Relaxed surfaces of Cr15Nb18Si8V12Te2Mo2Cs (P-6m2)

Miller indices refer to the conventional cell with roughly a = 4.9 Å, c = 44.0 Å. A slab's termination, or an adsorbate's site, needn't be the most stable one. Unless it was free, the lattice is the bulk crystal's, which may come from another functional.

A (0001) slab (30 Cr, 2 Cs, 4 Mo, 36 Nb, 16 Si, 4 Te and 24 V atoms), relaxed in r2SCAN:
116
Lattice="4.8601 0 0 0 8.418 0 0 0 60.4173" pbc="T T F"
Cs 2.43 6.993 8.43
Te 0 0.004 11.108
Te 2.43 4.204 11.104
Mo 2.43 1.407 11.48
Mo 0 5.61 11.472
Nb 0 2.802 12.209
Nb 2.43 7.02 12.243
V 1.225 0.711 13.728
V 3.635 0.711 13.728
V 2.43 2.787 13.717
V 1.201 4.916 13.716
V 3.659 4.916 13.716
V 0 7.006 13.727
Nb 0 2.807 15.317
Nb 2.43 7.015 15.323
Si 0 0.001 15.832
Si 2.43 4.209 15.824
Nb 2.43 1.403 16.359
Nb 0 5.613 16.358
Cr 0 1.448 17.865
Cr 1.177 3.486 17.863
Cr 3.683 3.486 17.863
Cr 2.43 5.656 17.863
Cr 1.253 7.694 17.866
Cr 3.607 7.694 17.866
Nb 2.43 1.404 19.365
Nb 0 5.612 19.365
Si 0 0 19.891
Si 2.43 4.209 19.889
Nb 0 2.806 20.41
Nb 2.43 7.015 20.411
Cr 1.252 0.724 21.912
Cr 3.608 0.724 21.912
Cr 2.43 2.764 21.912
Cr 1.178 4.932 21.912
Cr 3.682 4.932 21.912
Cr 0 6.972 21.912
Nb 0 2.807 23.414
Nb 2.43 7.015 23.414
Si 0 0 23.94
Si 2.43 4.209 23.94
Nb 2.43 1.403 24.447
Nb 0 5.612 24.447
V 0 1.431 26.06
V 1.191 3.494 26.06
V 3.669 3.494 26.06
V 2.43 5.64 26.06
V 1.239 7.703 26.06
V 3.621 7.703 26.06
Nb 2.43 1.403 27.666
Nb 0 5.612 27.666
Si 0 0 28.184
Si 2.43 4.209 28.184
Nb 0 2.806 28.709
Nb 2.43 7.015 28.709
Cr 1.251 0.723 30.209
Cr 3.609 0.723 30.209
Cr 2.43 2.764 30.208
Cr 1.179 4.932 30.209
Cr 3.681 4.932 30.209
Cr 0 6.973 30.209
Nb 0 2.806 31.708
Nb 2.43 7.016 31.708
Si 0 0 32.233
Si 2.43 4.209 32.233
Nb 2.43 1.403 32.751
Nb 0 5.612 32.751
V 0 1.431 34.357
V 1.191 3.494 34.357
V 3.669 3.494 34.357
V 2.43 5.64 34.357
V 1.239 7.703 34.357
V 3.621 7.703 34.357
Nb 2.43 1.403 35.97
Nb 0 5.612 35.97
Si 0 0 36.477
Si 2.43 4.209 36.477
Nb 0 2.806 37.004
Nb 2.43 7.016 37.004
Cr 1.252 0.723 38.505
Cr 3.608 0.723 38.505
Cr 2.43 2.763 38.505
Cr 1.178 4.933 38.505
Cr 3.683 4.933 38.505
Cr 0 6.973 38.505
Nb 0 2.806 40.007
Nb 2.43 7.015 40.007
Si 0 0 40.528
Si 2.43 4.209 40.527
Nb 2.43 1.403 41.053
Nb 0 5.613 41.052
Cr 0 1.447 42.554
Cr 1.177 3.485 42.552
Cr 3.683 3.485 42.552
Cr 2.43 5.657 42.552
Cr 1.253 7.695 42.555
Cr 3.607 7.695 42.555
Nb 2.43 1.404 44.059
Nb 0 5.612 44.058
Si 0 0 44.594
Si 2.43 4.21 44.585
Nb 0 2.806 45.094
Nb 2.43 7.016 45.1
V 1.229 0.707 46.701
V 3.631 0.707 46.701
V 2.43 2.797 46.69
V 1.205 4.92 46.689
V 3.655 4.92 46.689
V 0 6.996 46.7
Nb 0 2.811 48.175
Nb 2.43 7.011 48.208
Mo 2.43 1.401 48.945
Mo 0 5.616 48.938
Te 2.43 4.213 49.309
Te 0 8.413 49.313
Cs 0 2.784 51.987
